Relaxed structures from a DFT study of interstitial H in amorphous In-Zn oxide (In:Zn = 1:5)

They can include metastable forms and reference structures, such as a clean host or a free molecule. Learned potentials proposed many of the starting structures, and made any amorphous part.

A periodic cell (HIn12O78Zn60, charge +1), relaxed in r2SCAN:
151
Lattice="12.2385 0 0 0 12.2385 0 0 0 12.2385" pbc="T T T"
Zn 6.165 6.426 0.032
Zn 8.818 8.139 -0.001
Zn 6.061 9.803 0.035
O 9.374 10.031 0.081
O 11.379 3.134 0.24
O 2.088 1.689 0.284
Zn 0.67 6.845 0.322
Zn 10.259 4.885 0.421
O 1.675 5.002 0.441
O 11.99 8.705 0.417
Zn 1.133 0.049 0.663
Zn 6.338 0.158 0.771
Zn 4.175 2.074 0.798
Zn 0.963 3.137 0.842
In 10.111 1.558 0.871
O 6.457 2.069 0.879
O 11.417 12.082 1.082
O 8.95 3.715 1.348
H 2.009 5.176 1.332
O 4.464 0.182 1.475
Zn 3.685 10.586 1.543
O 11.435 6.013 1.619
O 4.19 3.809 1.711
O 6.83 10.665 1.737
Zn 1.038 9.28 1.781
O 1.9 7.491 1.896
Zn 10.875 7.908 1.936
Zn 8.73 10.114 1.9
O 6.076 6.35 2.034
In 4.029 7.167 2.002
O 8.961 8.117 1.989
O 1.85 11 2.115
Zn 5.763 4.46 2.467
Zn 7.396 2.083 2.563
O 9.113 1.185 2.71
O 1.213 3.471 2.796
O 4.356 9.082 2.797
Zn 7.629 7.111 2.932
Zn 11.093 11.297 2.855
Zn 8.965 4.466 3.037
Zn 11.95 4.733 2.998
O 11.712 9.388 3.025
Zn 3.077 3.902 3.252
Zn 4.428 0.487 3.392
In 6.109 10.175 3.629
O 7.082 3.781 3.706
O 3.471 5.9 3.662
Zn 1.657 6.765 3.718
O 9.309 10.707 3.683
O 6.358 0.896 3.819
O 11.774 0.612 4.02
Zn 0.941 1.982 4.001
O 10.532 3.857 4.049
Zn 1.606 11.614 3.985
O 2.704 0.954 4.093
Zn 10.289 1.994 4.099
O 8.746 6.028 4.164
O 7.138 8.487 4.235
Zn 8.187 0.019 4.369
O 0.277 5.761 4.632
O 4.433 11.02 4.579
Zn 3.487 9.313 4.682
O 4.314 3.369 4.755
Zn 0.108 8.987 4.784
Zn 6.01 2.413 4.977
O 1.915 8.255 4.984
Zn 10.578 5.986 5.116
In 9.075 9.167 5.155
Zn 4.404 5.255 5.341
O 0.582 10.785 5.388
O 10.816 7.964 5.535
O 7.098 11.031 5.532
O 9.465 0.963 5.583
In 7.773 4.81 5.646
Zn 3.191 2.06 5.75
O 1.339 2.612 5.776
Zn 1.095 4.542 5.911
Zn 6.241 7.86 5.889
In 11.154 12.01 6.041
O 6.058 5.916 6.176
Zn 5.302 11.716 6.199
O 4.342 8.315 6.266
O 7.301 2.906 6.426
Zn 2.599 7.188 6.527
O 2.886 5.253 6.57
O 4.828 1.314 6.728
O 9.492 5.422 6.731
O 7.872 8.454 6.81
O 9.867 10.477 6.781
Zn 8.664 1.596 7.214
Zn 11.814 7.942 7.234
O 3.136 11.025 7.227
Zn 1.262 10.867 7.266
In 7.819 10.576 7.549
O 0.131 4.17 7.552
O 0.153 0.307 7.656
Zn 0.636 2.243 7.733
Zn 5.886 2.709 7.749
Zn 8.933 7.07 7.724
Zn 10.428 4.227 7.947
O 1.215 7.108 7.863
Zn 3.368 0.497 8.025
In 4.234 9.406 8.084
O 5.734 10.881 8.061
Zn 3.254 4.158 8.15
O 0.183 9.614 8.191
O 2.637 2.257 8.252
Zn 5.831 6.129 8.259
O 9.857 2.466 8.428
O 5.149 4.356 8.508
O 7.999 0.195 8.611
O 10.458 7.777 8.656
Zn 10.469 9.786 8.688
O 7.63 6.422 9.015
In 0.775 5.456 9.133
O 5.238 7.832 9.169
O 8.335 9.671 9.402
Zn 1.135 8.506 9.459
In 5.901 0.147 9.59
O 6.491 2.149 9.551
Zn 12.168 0.078 9.709
O 11.062 4.975 9.733
Zn 7.122 8.221 9.748
O 2.908 9.202 9.704
Zn 8.523 1.991 9.828
O 0.318 1.99 9.896
O 2.406 4.499 9.898
O 3.779 0.243 9.964
O 10.748 11.087 10.115
Zn 5.569 3.687 10.34
Zn 10.829 6.885 10.332
In 2.397 2.145 10.412
Zn 11.03 3.122 10.442
Zn 8.358 5.314 10.374
O 0.563 7.049 10.602
In 8.73 11.289 10.743
Zn 2.92 10.886 10.808
O 9.044 3.603 10.851
Zn 4.036 8.095 10.865
O 1.079 11.355 11.155
O 4.075 3.048 11.315
O 6.617 11.44 11.292
O 6.666 4.83 11.422
O 8.944 0.974 11.511
Zn 3.364 4.877 11.628
O 9.483 6.448 11.626
O 6.889 8.15 11.731
Zn 11.427 10.407 11.887
O 4.149 6.633 12.12
O 4.116 9.779 12.057
Zn 7.636 3.272 12.2

A periodic cell (HIn12O78Zn60, charge +1), relaxed in HSE06:
151
Lattice="12.2385 0 0 0 12.2385 0 0 0 12.2385" pbc="T T T"
Zn 6.15 6.42 0.032
Zn 8.798 8.133 0.002
Zn 6.067 9.806 0.033
O 9.361 10.028 0.085
O 11.368 3.118 0.248
O 2.078 1.692 0.268
Zn 0.664 6.846 0.325
Zn 10.253 4.888 0.429
O 1.666 4.998 0.444
O 11.986 8.705 0.417
Zn 1.136 0.04 0.648
Zn 6.321 0.153 0.77
In 10.115 1.542 0.847
Zn 4.166 2.077 0.787
Zn 0.957 3.135 0.847
O 6.473 2.058 0.874
O 11.417 12.079 1.076
O 8.936 3.742 1.346
H 1.994 5.172 1.331
O 4.458 0.184 1.481
Zn 3.688 10.581 1.547
O 11.435 6.01 1.624
O 4.204 3.792 1.722
Zn 1.032 9.27 1.784
O 6.813 10.656 1.752
O 1.905 7.486 1.898
Zn 10.87 7.908 1.929
Zn 8.709 10.094 1.905
O 6.069 6.355 2.034
In 4.025 7.161 2.003
O 8.954 8.106 1.982
O 1.85 10.991 2.109
Zn 5.777 4.464 2.454
Zn 7.407 2.075 2.557
O 9.133 1.19 2.678
O 1.22 3.477 2.798
O 4.359 9.065 2.8
Zn 7.629 7.109 2.946
Zn 11.087 11.301 2.854
Zn 11.95 4.73 3.01
O 11.707 9.389 3.02
Zn 8.973 4.437 3.057
Zn 3.088 3.909 3.249
Zn 4.436 0.475 3.397
In 6.107 10.156 3.633
O 7.087 3.777 3.704
O 3.477 5.905 3.66
Zn 1.665 6.765 3.727
O 9.304 10.701 3.683
O 6.371 0.898 3.827
O 11.795 0.611 4.02
Zn 0.959 1.997 4.016
O 10.54 3.837 4.047
Zn 1.583 11.631 3.969
O 2.71 0.951 4.096
Zn 10.295 1.973 4.083
O 8.74 6.013 4.168
O 7.145 8.492 4.244
Zn 8.186 0.011 4.377
O 0.268 5.766 4.635
O 4.447 11.005 4.572
Zn 3.502 9.289 4.685
O 4.322 3.376 4.759
Zn 0.1 8.997 4.778
Zn 6.023 2.428 4.964
O 1.907 8.258 4.987
Zn 10.566 6.008 5.118
In 9.068 9.191 5.173
Zn 4.402 5.254 5.351
O 0.57 10.793 5.383
O 10.803 7.986 5.539
O 7.1 11.018 5.534
O 9.477 0.952 5.574
In 7.773 4.817 5.65
Zn 3.203 2.059 5.74
O 1.356 2.624 5.785
Zn 1.093 4.551 5.925
Zn 6.247 7.862 5.899
In 11.157 12.011 6.043
O 6.068 5.918 6.175
Zn 5.305 11.712 6.197
O 4.342 8.318 6.282
O 7.3 2.922 6.421
Zn 2.584 7.194 6.534
O 2.888 5.264 6.577
O 4.826 1.308 6.73
O 9.484 5.425 6.729
O 7.875 8.469 6.815
O 9.86 10.495 6.781
Zn 8.668 1.601 7.196
Zn 11.8 7.949 7.247
O 3.135 11.024 7.243
Zn 1.26 10.871 7.254
O 0.146 0.307 7.648
O 0.136 4.171 7.563
In 7.816 10.585 7.553
Zn 0.651 2.242 7.741
Zn 5.891 2.703 7.748
Zn 8.929 7.074 7.728
Zn 10.433 4.227 7.943
O 1.198 7.1 7.865
Zn 3.398 0.496 8.044
In 4.238 9.414 8.086
O 5.734 10.881 8.064
Zn 3.252 4.159 8.158
O 0.186 9.614 8.188
O 2.643 2.251 8.271
Zn 5.838 6.121 8.269
O 9.847 2.472 8.414
O 5.147 4.35 8.505
O 7.985 0.201 8.586
O 10.445 7.792 8.663
Zn 10.472 9.8 8.682
O 7.631 6.423 9.018
In 0.767 5.461 9.135
O 5.235 7.838 9.161
O 8.319 9.691 9.401
O 6.488 2.135 9.547
Zn 1.144 8.503 9.45
In 5.922 0.137 9.591
Zn 12.168 0.075 9.71
O 11.066 4.977 9.729
Zn 7.118 8.223 9.739
O 2.917 9.2 9.696
Zn 8.527 1.987 9.817
O 0.322 1.989 9.901
O 2.392 4.513 9.891
O 3.811 0.242 9.969
O 10.745 11.082 10.121
Zn 5.565 3.668 10.335
Zn 10.834 6.886 10.325
In 2.392 2.153 10.411
Zn 11.03 3.128 10.445
Zn 8.352 5.319 10.393
O 0.563 7.048 10.601
O 9.04 3.596 10.842
Zn 2.931 10.888 10.794
In 8.736 11.277 10.752
Zn 4.051 8.105 10.865
O 1.09 11.355 11.144
O 4.056 3.063 11.308
O 6.63 11.444 11.293
O 6.653 4.825 11.417
O 8.971 0.96 11.486
Zn 3.341 4.889 11.621
O 9.488 6.454 11.62
O 6.877 8.145 11.721
Zn 11.417 10.409 11.895
O 4.14 6.639 12.128
O 4.123 9.784 12.057
Zn 7.641 3.281 12.201

A periodic cell (In12O78Zn60), relaxed in r2SCAN:
150
Lattice="12.2385 0 0 0 12.2385 0 0 0 12.2385" pbc="T T T"
Zn 6.16 6.43 0.018
Zn 6.056 9.807 0.015
O 9.37 10.041 0.059
O 11.367 3.137 0.249
O 2.061 1.734 0.275
Zn 10.258 4.891 0.421
O 1.638 5.038 0.429
Zn 0.751 6.739 0.357
O 11.975 8.681 0.393
Zn 1.118 0.1 0.646
Zn 6.336 0.158 0.757
Zn 4.161 2.067 0.778
Zn 1.004 3.296 0.804
In 10.118 1.559 0.852
O 6.48 2.058 0.851
O 11.41 12.076 1.066
O 8.915 3.741 1.339
O 4.459 0.184 1.46
Zn 3.672 10.585 1.53
O 4.246 3.799 1.685
O 11.37 6.011 1.66
Zn 1.005 9.316 1.735
O 6.829 10.671 1.718
O 1.895 7.582 1.913
Zn 10.877 7.907 1.909
Zn 8.732 10.124 1.881
O 6.071 6.362 2.021
In 3.991 7.162 1.957
O 8.954 8.134 1.974
O 1.84 11.024 2.091
Zn 7.41 2.113 2.538
Zn 5.778 4.477 2.477
O 9.121 1.198 2.692
O 1.19 3.432 2.819
O 4.367 9.082 2.771
Zn 11.084 11.31 2.847
Zn 7.622 7.123 2.912
Zn 8.986 4.508 3.017
Zn 11.982 4.727 2.974
O 11.692 9.404 3.012
Zn 3.018 4.003 3.111
Zn 4.429 0.502 3.375
O 3.472 5.926 3.64
In 6.108 10.182 3.61
O 7.103 3.795 3.705
Zn 1.643 6.776 3.679
O 9.294 10.717 3.67
O 6.361 0.915 3.791
O 11.754 0.616 4.018
Zn 0.947 1.959 4.004
Zn 1.619 11.595 3.971
O 2.706 0.935 4.096
Zn 10.285 2.015 4.087
O 10.527 3.88 4.05
O 8.746 6.058 4.158
O 7.141 8.5 4.22
Zn 8.175 0.034 4.35
O 0.29 5.763 4.622
Zn 3.495 9.295 4.64
O 4.429 11.019 4.557
O 4.304 3.378 4.68
Zn 0.112 8.987 4.76
Zn 5.999 2.434 4.949
O 1.915 8.258 4.974
Zn 10.59 5.978 5.094
In 9.086 9.163 5.132
Zn 4.407 5.242 5.294
O 0.58 10.788 5.372
O 10.825 7.963 5.525
O 7.083 11.05 5.518
O 9.456 0.97 5.564
In 7.783 4.817 5.631
Zn 3.196 2.092 5.707
O 1.334 2.603 5.783
Zn 1.099 4.539 5.902
Zn 6.245 7.863 5.869
In 11.151 12.021 6.025
O 6.058 5.919 6.147
O 4.348 8.325 6.244
Zn 5.281 11.727 6.183
O 7.293 2.913 6.405
O 2.9 5.251 6.535
Zn 2.601 7.182 6.503
O 4.822 1.331 6.706
O 9.501 5.428 6.719
O 7.878 8.46 6.79
O 9.866 10.483 6.759
Zn 8.654 1.609 7.19
Zn 11.829 7.926 7.225
Zn 1.264 10.879 7.246
O 3.139 11.046 7.211
In 7.816 10.587 7.524
O 0.147 0.311 7.646
O 0.147 4.193 7.556
Zn 0.637 2.254 7.729
Zn 5.887 2.712 7.736
Zn 8.944 7.079 7.709
Zn 10.447 4.243 7.948
O 1.233 7.104 7.855
Zn 3.364 0.517 8.02
O 5.734 10.892 8.044
Zn 3.257 4.171 8.123
In 4.233 9.418 8.061
Zn 5.832 6.139 8.233
O 0.191 9.615 8.162
O 2.633 2.265 8.253
O 9.843 2.485 8.394
O 5.157 4.365 8.478
O 7.998 0.204 8.591
O 10.466 7.78 8.649
Zn 10.477 9.788 8.659
O 7.632 6.432 8.99
O 5.239 7.842 9.141
In 0.796 5.466 9.168
Zn 1.14 8.518 9.444
O 8.334 9.679 9.376
O 6.49 2.166 9.542
In 5.903 0.162 9.578
Zn 12.169 0.088 9.704
O 11.068 4.993 9.733
Zn 7.12 8.228 9.729
O 2.913 9.223 9.683
Zn 8.528 2.008 9.806
O 0.3 2.005 9.879
O 2.442 4.502 9.868
O 3.79 0.25 9.95
O 10.756 11.08 10.093
Zn 5.538 3.717 10.322
Zn 10.857 6.912 10.35
In 2.376 2.216 10.411
Zn 8.366 5.33 10.355
Zn 11.039 3.151 10.465
O 0.571 7.083 10.594
In 8.735 11.294 10.716
O 9.044 3.614 10.834
Zn 4.025 8.102 10.844
Zn 2.921 10.909 10.794
O 1.076 11.366 11.149
O 4.077 3.059 11.315
O 6.625 11.444 11.273
O 6.669 4.847 11.387
O 8.971 0.977 11.473
O 9.482 6.458 11.61
O 6.892 8.159 11.71
Zn 3.281 4.86 11.765
Zn 11.431 10.394 11.87
O 4.114 9.797 12.038
O 4.164 6.659 12.101
Zn 7.625 3.289 12.173
Zn 8.817 8.146 12.224

A periodic cell (HIn12O78Zn60, charge -1), relaxed in r2SCAN:
151
Lattice="12.2385 0 0 0 12.2385 0 0 0 12.2385" pbc="T T T"
Zn 7.667 3.34 0.017
Zn 6.116 6.501 0.024
O 9.305 10.106 0.051
Zn 10.24 4.858 0.217
O 2.052 1.712 0.288
O 11.943 8.713 0.343
Zn 0.809 6.59 0.453
Zn 1.108 0.07 0.684
Zn 6.32 0.235 0.709
Zn 0.825 3.167 0.73
Zn 4.085 2.051 0.844
O 1.869 4.835 0.802
O 6.503 2.119 0.898
In 10.277 1.707 0.998
O 11.402 12.058 1.081
O 9.053 3.728 1.382
O 4.473 0.192 1.52
O 11.414 5.944 1.539
Zn 3.658 10.638 1.582
Zn 0.975 9.302 1.705
O 6.828 10.738 1.712
Zn 10.857 7.851 1.815
O 1.9 7.554 1.893
O 8.937 8.134 1.928
Zn 8.712 10.136 1.883
O 6.037 6.343 2.026
In 4.023 7.288 1.988
O 1.811 11.007 2.141
O 4.301 3.275 2.331
O 11.976 2.68 2.381
Zn 2.729 4.302 2.545
Zn 7.412 2.071 2.579
Zn 5.675 4.508 2.552
O 9.143 1.231 2.809
O 4.363 9.167 2.827
Zn 11.085 11.254 2.845
Zn 11.733 4.571 2.942
Zn 7.591 7.172 2.9
O 11.676 9.319 2.994
Zn 8.906 4.494 3.059
Zn 4.406 0.643 3.425
H 1.636 3.803 3.574
O 3.571 5.891 3.563
In 6.133 10.313 3.635
Zn 1.661 6.704 3.663
O 9.302 10.681 3.675
Zn 0.938 2.045 3.767
O 7.059 3.792 3.754
O 6.368 0.889 3.854
Zn 1.505 11.662 4.02
O 11.807 0.432 4.076
O 2.655 1 4.125
Zn 10.421 2.035 4.133
O 8.671 6.108 4.153
O 7.097 8.556 4.204
O 10.319 3.954 4.309
Zn 8.308 0.065 4.405
O 0.21 5.717 4.455
Zn 0.134 8.921 4.729
Zn 3.491 9.366 4.714
O 4.465 11.08 4.654
O 1.951 8.194 4.922
Zn 6.178 2.374 5.04
Zn 10.538 5.975 5.09
In 9.086 9.143 5.141
Zn 4.354 5.114 5.255
O 0.648 10.662 5.447
O 7.187 11.069 5.546
O 4.581 3.213 5.639
O 10.844 7.939 5.559
O 9.56 0.987 5.663
Zn 2.953 2.255 5.7
O 1.053 2.562 5.652
In 7.778 4.835 5.655
Zn 0.973 4.514 5.791
Zn 6.233 7.851 5.845
In 11.202 11.943 6.042
O 6.015 5.916 6.147
O 4.33 8.309 6.269
Zn 5.389 11.671 6.276
O 7.435 2.934 6.514
O 2.785 5.236 6.451
Zn 2.597 7.17 6.492
O 9.46 5.497 6.757
O 7.879 8.445 6.781
O 9.912 10.421 6.794
Zn 8.748 1.598 7.305
Zn 11.832 7.986 7.267
Zn 1.282 10.809 7.325
O 3.153 11.001 7.27
O 5.235 0.993 7.39
O 0.113 4.183 7.499
In 7.882 10.56 7.564
O 0.18 0.254 7.656
Zn 0.616 2.217 7.671
Zn 5.889 2.82 7.724
Zn 8.954 7.127 7.77
Zn 10.41 4.295 7.911
O 1.252 7.132 7.893
Zn 3.376 0.512 7.981
O 2.659 2.28 7.982
Zn 3.285 4.164 8.027
In 4.219 9.367 8.103
O 5.826 10.678 8.132
Zn 5.804 6.154 8.224
O 0.206 9.598 8.315
O 9.925 2.519 8.548
O 8.072 0.192 8.639
O 5.122 4.404 8.58
O 10.5 7.776 8.711
Zn 10.479 9.781 8.779
O 7.579 6.508 8.994
In 0.791 5.433 9.085
O 5.185 7.804 9.206
In 5.909 0.239 9.396
O 8.386 9.682 9.443
O 6.558 2.24 9.622
Zn 1.148 8.456 9.57
Zn 0.003 0.05 9.708
O 11.079 5.014 9.681
Zn 7.062 8.307 9.725
O 2.896 9.242 9.742
O 0.457 1.96 9.77
O 2.417 4.436 9.837
O 3.733 0.337 9.97
Zn 8.508 2.106 9.954
O 10.746 11.153 10.13
Zn 11.049 3.059 10.214
In 2.464 2.155 10.387
Zn 5.554 3.703 10.406
Zn 8.25 5.426 10.375
Zn 10.924 6.887 10.398
O 0.682 6.926 10.707
In 8.722 11.431 10.728
Zn 2.936 10.95 10.814
O 8.984 3.774 10.873
Zn 4.021 8.144 10.899
O 1.09 11.367 11.178
O 6.583 11.557 11.209
O 4.05 3.137 11.438
O 6.615 4.884 11.494
O 9.045 1.079 11.596
Zn 3.191 4.944 11.606
O 9.455 6.538 11.575
O 6.826 8.224 11.72
Zn 11.365 10.455 11.916
O 11.354 3.195 12.105
O 4.089 6.665 12.132
O 4.107 9.831 12.086
Zn 8.784 8.223 12.167
Zn 6.058 9.926 12.226

A periodic cell (HIn12O78Zn60, charge -1), relaxed in HSE06:
151
Lattice="12.2385 0 0 0 12.2385 0 0 0 12.2385" pbc="T T T"
Zn 7.673 3.347 0.026
Zn 6.1 6.494 0.029
O 9.285 10.105 0.051
Zn 10.241 4.848 0.224
O 2.048 1.71 0.274
O 11.934 8.719 0.338
Zn 0.808 6.584 0.457
Zn 1.105 0.061 0.671
Zn 6.305 0.234 0.701
Zn 0.817 3.159 0.729
Zn 4.065 2.052 0.838
O 1.863 4.828 0.793
O 6.518 2.111 0.901
In 10.272 1.701 0.988
O 11.397 12.063 1.08
O 9.057 3.727 1.385
O 4.47 0.193 1.523
O 11.417 5.939 1.541
Zn 3.662 10.632 1.584
Zn 0.968 9.294 1.704
O 6.811 10.73 1.725
Zn 10.854 7.851 1.806
O 1.903 7.551 1.893
O 8.93 8.123 1.92
Zn 8.692 10.117 1.885
O 6.029 6.349 2.028
In 4.017 7.281 1.988
O 1.812 11.001 2.135
O 4.302 3.29 2.305
O 11.988 2.678 2.383
Zn 2.739 4.315 2.534
Zn 5.686 4.507 2.548
Zn 7.409 2.056 2.586
O 9.152 1.233 2.796
O 4.365 9.15 2.827
Zn 11.081 11.258 2.847
Zn 7.592 7.17 2.913
Zn 11.751 4.571 2.955
O 11.673 9.32 2.987
Zn 8.911 4.462 3.076
Zn 4.413 0.625 3.429
H 1.619 3.854 3.571
O 3.572 5.9 3.563
In 6.133 10.292 3.637
Zn 1.665 6.71 3.672
O 9.297 10.673 3.673
Zn 0.948 2.048 3.769
O 7.061 3.79 3.754
O 6.374 0.891 3.876
Zn 1.493 11.671 4.01
O 11.809 0.428 4.081
O 2.66 0.997 4.129
Zn 10.427 2.029 4.121
O 8.661 6.089 4.154
O 7.103 8.557 4.213
O 10.335 3.95 4.306
Zn 8.314 0.06 4.408
O 0.201 5.737 4.468
O 4.482 11.065 4.649
Zn 0.12 8.931 4.725
Zn 3.506 9.341 4.716
O 1.942 8.2 4.929
Zn 6.181 2.393 5.044
Zn 10.524 5.99 5.085
In 9.076 9.173 5.162
Zn 4.35 5.123 5.27
O 0.635 10.668 5.442
O 7.198 11.05 5.547
O 1.055 2.58 5.643
O 4.576 3.222 5.62
O 10.824 7.963 5.562
O 9.568 0.982 5.659
Zn 2.951 2.262 5.696
In 7.775 4.844 5.66
Zn 0.971 4.526 5.799
Zn 6.239 7.855 5.856
In 11.204 11.947 6.041
O 6.026 5.921 6.151
O 4.329 8.311 6.285
Zn 5.408 11.666 6.271
O 7.439 2.952 6.513
O 2.787 5.247 6.463
Zn 2.58 7.177 6.5
O 9.454 5.496 6.755
O 7.881 8.459 6.788
O 9.905 10.442 6.795
Zn 8.758 1.605 7.298
Zn 11.815 7.989 7.278
Zn 1.277 10.81 7.312
O 3.15 10.994 7.283
O 5.249 0.989 7.385
O 0.121 4.185 7.509
O 0.173 0.254 7.647
In 7.882 10.568 7.573
Zn 0.631 2.218 7.667
Zn 5.907 2.814 7.735
Zn 8.951 7.127 7.771
Zn 10.419 4.297 7.909
O 1.232 7.125 7.896
Zn 3.403 0.505 7.992
O 2.669 2.27 7.966
Zn 3.286 4.156 8.03
In 4.226 9.376 8.105
O 5.827 10.682 8.134
Zn 5.81 6.146 8.238
O 0.205 9.598 8.312
O 9.921 2.525 8.547
O 8.068 0.193 8.632
O 5.124 4.397 8.581
O 10.489 7.787 8.718
Zn 10.479 9.793 8.776
O 7.583 6.505 8.998
In 0.79 5.434 9.088
O 5.186 7.811 9.197
In 5.922 0.238 9.392
O 8.377 9.696 9.44
O 6.561 2.229 9.625
Zn 1.157 8.453 9.559
Zn 0.002 0.046 9.705
O 11.089 5.015 9.68
Zn 7.064 8.305 9.717
O 2.905 9.236 9.733
O 0.471 1.957 9.768
O 2.406 4.435 9.828
O 3.748 0.344 9.973
Zn 8.515 2.103 9.957
O 10.739 11.154 10.137
Zn 11.056 3.064 10.212
In 2.464 2.146 10.383
Zn 5.556 3.691 10.407
Zn 8.251 5.433 10.399
Zn 10.929 6.887 10.394
O 0.685 6.924 10.704
In 8.722 11.427 10.731
Zn 2.942 10.948 10.802
O 8.982 3.77 10.872
Zn 4.035 8.151 10.898
O 1.1 11.371 11.167
O 6.587 11.559 11.203
O 4.038 3.132 11.421
O 6.611 4.88 11.496
O 9.055 1.066 11.589
Zn 3.177 4.939 11.599
O 9.466 6.54 11.577
O 6.815 8.217 11.71
Zn 11.343 10.46 11.925
O 11.345 3.174 12.107
O 4.081 6.668 12.138
O 4.114 9.836 12.083
Zn 8.767 8.216 12.168
Zn 6.065 9.927 12.222

A periodic cell (HIn12O78Zn60, charge +1), relaxed in r2SCAN:
151
Lattice="12.2385 0 0 0 12.2385 0 0 0 12.2385" pbc="T T T"
Zn 7.591 3.294 0.016
O 11.314 3.099 0.121
Zn 6.04 9.79 0.071
O 9.352 10.007 0.078
Zn 6.144 6.382 0.15
O 2.037 1.664 0.262
Zn 10.216 4.842 0.353
Zn 0.741 6.692 0.396
O 11.952 8.655 0.373
O 1.785 4.954 0.623
Zn 1.067 0.037 0.659
Zn 4.027 1.832 0.733
Zn 0.886 3.189 0.691
Zn 6.398 0.142 0.785
In 10.075 1.559 0.883
O 6.452 2.035 0.896
H 4.523 3.932 0.931
O 11.372 12.074 1.087
O 8.963 3.68 1.377
O 4.488 0.107 1.486
O 11.388 5.977 1.58
Zn 3.64 10.558 1.558
Zn 0.966 9.31 1.718
O 6.842 10.65 1.75
O 4.291 3.617 1.822
O 1.881 7.574 1.903
Zn 10.844 7.876 1.882
Zn 8.736 10.076 1.911
In 3.995 7.236 1.975
O 8.918 8.077 1.984
O 1.812 11.006 2.11
O 5.976 6.243 2.159
Zn 2.583 4.459 2.404
Zn 7.4 2.103 2.572
O 9.122 1.179 2.749
O 1.006 3.375 2.698
O 4.362 9.105 2.814
Zn 7.576 7.086 2.945
Zn 11.076 11.302 2.866
Zn 5.564 4.453 3.045
Zn 8.953 4.492 3.046
Zn 11.848 4.705 2.972
O 11.67 9.37 3.002
Zn 4.477 0.481 3.401
O 3.412 5.851 3.544
Zn 1.597 6.814 3.686
In 6.127 10.194 3.651
O 9.304 10.682 3.698
O 6.391 0.864 3.823
O 7.207 3.729 3.802
O 11.788 0.608 4.045
O 2.736 0.949 4.035
Zn 0.993 1.985 3.989
Zn 1.602 11.627 3.988
Zn 10.301 2.001 4.129
O 10.485 3.875 4.126
O 8.727 6.053 4.189
O 7.125 8.487 4.245
Zn 8.221 0.011 4.379
O 0.262 5.753 4.579
O 4.445 11.021 4.601
O 4.622 3.424 4.689
Zn 3.482 9.33 4.698
Zn 0.099 8.985 4.753
O 1.915 8.252 4.98
Zn 6.177 2.304 5.103
Zn 10.565 5.978 5.12
In 9.073 9.141 5.169
Zn 4.335 5.234 5.301
O 0.597 10.763 5.39
Zn 3.323 2.19 5.532
O 10.827 7.957 5.544
O 9.479 0.959 5.625
O 7.111 11.039 5.561
O 1.459 2.631 5.749
In 7.773 4.807 5.685
Zn 1.069 4.532 5.853
Zn 6.237 7.847 5.897
In 11.164 11.986 6.04
O 6.022 5.907 6.165
Zn 5.307 11.72 6.22
O 4.33 8.314 6.274
O 2.857 5.258 6.529
Zn 2.585 7.199 6.532
O 7.375 2.909 6.562
O 4.848 1.347 6.692
O 9.488 5.437 6.755
O 7.871 8.442 6.822
O 9.872 10.461 6.802
Zn 11.807 7.959 7.245
O 3.14 11.044 7.232
Zn 8.717 1.559 7.288
Zn 1.267 10.851 7.28
O 0.101 4.129 7.495
O 0.17 0.302 7.642
In 7.819 10.563 7.569
Zn 0.695 2.225 7.691
Zn 5.883 2.721 7.795
Zn 8.938 7.079 7.77
Zn 10.398 4.201 7.928
O 1.201 7.095 7.863
Zn 3.376 0.534 7.981
Zn 3.253 4.153 8.085
In 4.221 9.414 8.087
O 5.728 10.883 8.072
Zn 5.807 6.133 8.246
O 0.201 9.603 8.229
O 2.669 2.272 8.269
O 9.874 2.45 8.535
O 5.123 4.364 8.545
O 7.984 0.186 8.658
O 10.474 7.771 8.697
Zn 10.477 9.777 8.706
O 7.597 6.424 9.015
In 0.718 5.429 9.079
O 5.221 7.837 9.168
O 8.312 9.648 9.421
Zn 1.13 8.458 9.501
In 5.872 0.126 9.617
O 6.417 2.139 9.61
Zn 12.171 0.073 9.705
O 11.029 4.957 9.711
O 2.894 9.205 9.704
O 2.374 4.492 9.823
Zn 7.092 8.205 9.786
O 0.345 1.977 9.863
Zn 8.442 1.997 9.889
O 3.751 0.264 9.973
O 10.73 11.098 10.111
Zn 10.974 3.06 10.349
In 2.4 2.171 10.401
Zn 5.489 3.691 10.389
Zn 8.289 5.314 10.38
Zn 10.859 6.865 10.381
O 0.605 6.966 10.639
In 8.712 11.279 10.745
Zn 2.892 10.888 10.804
O 8.971 3.617 10.874
Zn 4.055 8.117 10.862
O 1.047 11.325 11.163
O 6.598 11.405 11.302
O 8.895 0.954 11.54
O 4.003 3.149 11.455
O 6.607 4.824 11.465
Zn 3.139 5.052 11.5
O 9.446 6.439 11.605
O 6.836 8.109 11.777
Zn 11.398 10.371 11.868
O 4.137 6.651 12.122
O 4.093 9.774 12.067
Zn 8.783 8.121 12.232
